Relaxed surfaces of TiGe2 (Cmcm)

Miller indices refer to the conventional cell with roughly a = 3.7 Å, b = 14.4 Å, c = 3.6 Å. A slab's termination, or an adsorbate's site, needn't be the most stable one. Unless it was free, the lattice is the bulk crystal's, which may come from another functional.

A (111) slab (40 Ge and 20 Ti atoms), relaxed in r2SCAN:
60
Lattice="7.4072 0 0 1.8051 10.2088 0 0 0 27.4542" pbc="T T F"
Ge 2.756 1.265 7.228
Ge 4.825 8.911 7.452
Ge 0.298 0.531 8.099
Ge 1.231 5.683 8.067
Ti 2.337 8.16 8.444
Ti 1.314 3.068 8.484
Ge 6.064 2.286 8.804
Ge 7.001 7.38 8.788
Ti 6.808 10 9.064
Ti 6.117 4.919 9.209
Ge 3.538 4.03 9.569
Ge 3.973 6.547 9.747
Ge 3.031 1.477 9.831
Ge 4.351 9.135 9.941
Ge 8.619 8.322 10.726
Ge 7.679 3.222 10.774
Ti 0.524 0.59 10.854
Ti 1.414 5.707 10.865
Ti 5.037 2.436 11.538
Ti 5.961 7.554 11.527
Ge 6.065 4.9 11.725
Ge 7.002 10.002 11.659
Ge 3.036 4.106 12.309
Ge 2.555 1.563 12.443
Ge 3.472 6.655 12.394
Ge 3.906 9.207 12.53
Ge 6.926 0.778 13.283
Ge 7.84 5.887 13.286
Ti 7.967 3.235 13.389
Ti 8.879 8.341 13.359
Ti 5.033 5.065 14.096
Ti 5.945 10.172 14.065
Ge 5.18 2.42 14.171
Ge 6.072 7.52 14.168
Ge 2.599 4.2 14.924
Ge 2.144 1.635 15.012
Ge 3.032 6.751 15.06
Ge 3.469 9.301 15.145
Ge 7.847 8.507 15.729
Ge 6.91 3.405 15.795
Ti 7.07 0.762 15.917
Ti 7.951 5.853 15.927
Ti 4.176 2.608 16.601
Ti 5.09 7.7 16.589
Ge 5.293 5.085 16.728
Ge 6.233 10.185 16.68
Ge 2.154 4.272 17.514
Ge 1.669 1.721 17.623
Ge 2.532 6.86 17.708
Ge 2.967 9.377 17.885
Ti 7.795 8.488 18.245
Ti 7.104 3.407 18.39
Ge 6.043 0.912 18.65
Ge 6.91 6.027 18.666
Ti 3.386 0.13 18.97
Ti 4.168 5.247 19.01
Ge 4.402 2.667 19.355
Ge 5.273 7.724 19.387
Ge 1.68 4.495 20.002
Ge 1.944 1.933 20.227
